Relaxed surfaces of Cu2BeSiTe4 (I-4)

Miller indices refer to the conventional cell with roughly a = 5.8 Å, c = 11.6 Å. A slab's termination, or an adsorbate's site, needn't be the most stable one. Unless it was free, the lattice is the bulk crystal's, which may come from another functional.

A (100) slab with H added as an adsorbate (Be3Cu6HSi3Te12, net moment 1 μB), relaxed in r2SCAN+rVV10 with the first 14 atoms held:
25
Lattice="5.8636 0 0 0 11.4869 0 0 0 22.976" pbc="T T F"
Te 1.123 9.374 5.765
Te 4.915 7.317 5.917
Be 2.951 8.473 7.258
Si 0.443 5.391 7.37
Cu 0.503 10.951 7.579
Cu 2.127 3.848 7.779
Te 1.506 7.231 8.726
Te 4.351 9.999 8.732
Te 1.426 1.488 8.819
Te 4.444 4.256 8.812
Si 2.932 0 10.238
Be 0 2.872 10.238
Cu 2.932 5.743 10.238
Cu 0 8.615 10.238
Te 4.286 7.352 11.61
Te 4.313 1.558 11.687
Te 1.373 4.183 11.815
Te 1.479 10.032 11.774
Cu 5.321 11.062 12.885
Si 5.733 5.822 13.027
Cu 3.207 5.594 13.205
Be 2.911 8.611 13.236
H 4.692 5 13.886
Te 1.497 6.994 14.563
Te 4.383 9.748 14.712

A (100) slab with H added as an adsorbate (Be3Cu6HSi3Te12, net moment 0.3 μB), relaxed in r2SCAN+rVV10 with the first 14 atoms held:
25
Lattice="5.8636 0 0 0 11.4869 0 0 0 22.976" pbc="T T F"
Te 1.123 9.374 5.765
Te 4.915 7.317 5.917
Be 2.951 8.473 7.258
Si 0.443 5.391 7.37
Cu 0.503 10.951 7.579
Cu 2.127 3.848 7.779
Te 1.506 7.231 8.726
Te 4.351 9.999 8.732
Te 1.426 1.488 8.819
Te 4.444 4.256 8.812
Si 2.932 0 10.238
Be 0 2.872 10.238
Cu 2.932 5.743 10.238
Cu 0 8.615 10.238
Te 4.328 7.284 11.632
Te 4.305 1.562 11.684
Te 1.391 4.225 11.753
Te 1.503 10.001 11.773
Cu 5.362 11.075 12.804
Si 5.674 5.63 13.162
Be 2.941 8.548 13.165
Cu 3.397 5.555 13.431
Te 1.529 6.941 14.52
Te 4.314 9.819 14.709
H 3.088 10.907 15.028

A (100) slab with H added as an adsorbate (Be3Cu6HSi3Te12, net moment 1 μB), relaxed in HSE06+D4 with the first 14 atoms held:
25
Lattice="5.8636 0 0 0 11.4869 0 0 0 22.976" pbc="T T F"
Te 1.123 9.374 5.765
Te 4.915 7.317 5.917
Be 2.951 8.473 7.258
Si 0.443 5.391 7.37
Cu 0.503 10.951 7.579
Cu 2.127 3.848 7.779
Te 1.506 7.231 8.726
Te 4.351 9.999 8.732
Te 1.426 1.488 8.819
Te 4.444 4.256 8.812
Si 2.932 0 10.238
Be 0 2.872 10.238
Cu 2.932 5.743 10.238
Cu 0 8.615 10.238
Te 4.294 7.336 11.61
Te 4.304 1.572 11.656
Te 1.35 4.184 11.8
Te 1.526 10.029 11.759
Cu 5.343 11.074 12.838
Si 5.761 5.847 12.997
Cu 3.185 5.555 13.235
Be 2.927 8.594 13.186
H 4.766 5.039 13.888
Te 1.481 7.059 14.517
Te 4.408 9.707 14.662
